Relaxed surfaces of HfIrAs (F-43m)

Miller indices refer to the conventional cell with roughly a = 6.1 Å. A slab's termination, or an adsorbate's site, needn't be the most stable one. Unless it was free, the lattice is the bulk crystal's, which may come from another functional.

A (111) slab (3 As, 3 Hf and 3 Ir atoms), relaxed in RPBE with the first 3 atoms held:
9
Lattice="4.3673 0 0 -2.1837 3.7822 0 0 0 23.9147" pbc="T T F"
As 2.184 1.261 11.066
Ir 0 0 11.957
Hf 0 2.521 12.849
As 0 2.521 7.763
Ir 2.184 1.261 8.431
Hf 0 0 9.273
As 0 0 14.638
Ir 0 2.521 15.537
Hf 2.184 1.261 16.364

A (111) slab with N added as an adsorbate (9 As, 9 Hf, 9 Ir and 1 N atoms), relaxed in RPBE with the first 18 atoms held:
28
Lattice="0 7.5644 0 -6.551 3.7822 0 0 0 23.9147" pbc="T T F"
As -4.367 2.521 6.513
As 0 2.521 6.513
As -2.184 6.304 6.513
Ir -2.184 1.261 7.181
Ir -4.367 5.043 7.181
Ir 0 5.043 7.181
Hf 0 0 8.023
Hf -2.184 3.782 8.023
Hf -4.367 7.564 8.023
As -2.184 1.261 9.816
As -4.367 5.043 9.816
As 0 5.043 9.816
Ir 0 0 10.707
Ir -2.184 3.782 10.707
Ir -4.367 7.564 10.707
Hf -4.367 2.521 11.599
Hf 0 2.521 11.599
Hf -2.184 6.304 11.599
As -0.001 0 13.224
As -2.183 3.782 13.609
As -4.367 7.564 13.609
Ir -4.263 2.461 14.225
Ir -2.286 6.242 14.229
Ir -6.549 6.423 14.229
Hf -1.654 0.955 15.395
Hf -4.89 4.74 15.391
Hf -6.55 9.429 15.391
N -6.547 3.78 16.291

A (111) slab with N added as an adsorbate (9 As, 9 Hf, 9 Ir and 1 N atoms), relaxed in RPBE with the first 18 atoms held:
28
Lattice="0 7.5644 0 -6.551 3.7822 0 0 0 23.9147" pbc="T T F"
As -4.367 2.521 6.513
As 0 2.521 6.513
As -2.184 6.304 6.513
Ir -2.184 1.261 7.181
Ir -4.367 5.043 7.181
Ir 0 5.043 7.181
Hf 0 0 8.023
Hf -2.184 3.782 8.023
Hf -4.367 7.564 8.023
As -2.184 1.261 9.816
As -4.367 5.043 9.816
As 0 5.043 9.816
Ir 0 0 10.707
Ir -2.184 3.782 10.707
Ir -4.367 7.564 10.707
Hf -4.367 2.521 11.599
Hf 0 2.521 11.599
Hf -2.184 6.304 11.599
As -0.049 0.029 13.312
As -2.178 3.814 13.453
As -4.393 7.544 13.453
Ir -4.212 2.432 14.218
Ir -0.016 2.521 14.274
Ir -2.191 6.318 14.274
Hf -2.116 1.222 15.142
Hf -4.574 4.854 15.319
Hf -6.491 9.099 15.319
N -5.317 3.07 16.06

A (111) slab (9 As, 9 Hf and 9 Ir atoms), relaxed in RPBE with the first 18 atoms held:
27
Lattice="0 7.5644 0 -6.551 3.7822 0 0 0 23.9147" pbc="T T F"
As -4.367 2.521 6.513
As 0 2.521 6.513
As -2.184 6.304 6.513
Ir -2.184 1.261 7.181
Ir -4.367 5.043 7.181
Ir 0 5.043 7.181
Hf 0 0 8.023
Hf -2.184 3.782 8.023
Hf -4.367 7.564 8.023
As -2.184 1.261 9.816
As -4.367 5.043 9.816
As 0 5.043 9.816
Ir 0 0 10.707
Ir -2.184 3.782 10.707
Ir -4.367 7.564 10.707
Hf -4.367 2.521 11.599
Hf 0 2.521 11.599
Hf -2.184 6.304 11.599
As 0 0 13.388
As -2.183 3.782 13.389
As -4.367 7.564 13.389
Ir -4.367 2.521 14.289
Ir 0 2.521 14.289
Ir -2.183 6.304 14.289
Hf -2.183 1.26 15.118
Hf -4.367 5.043 15.117
Hf 0 5.043 15.117
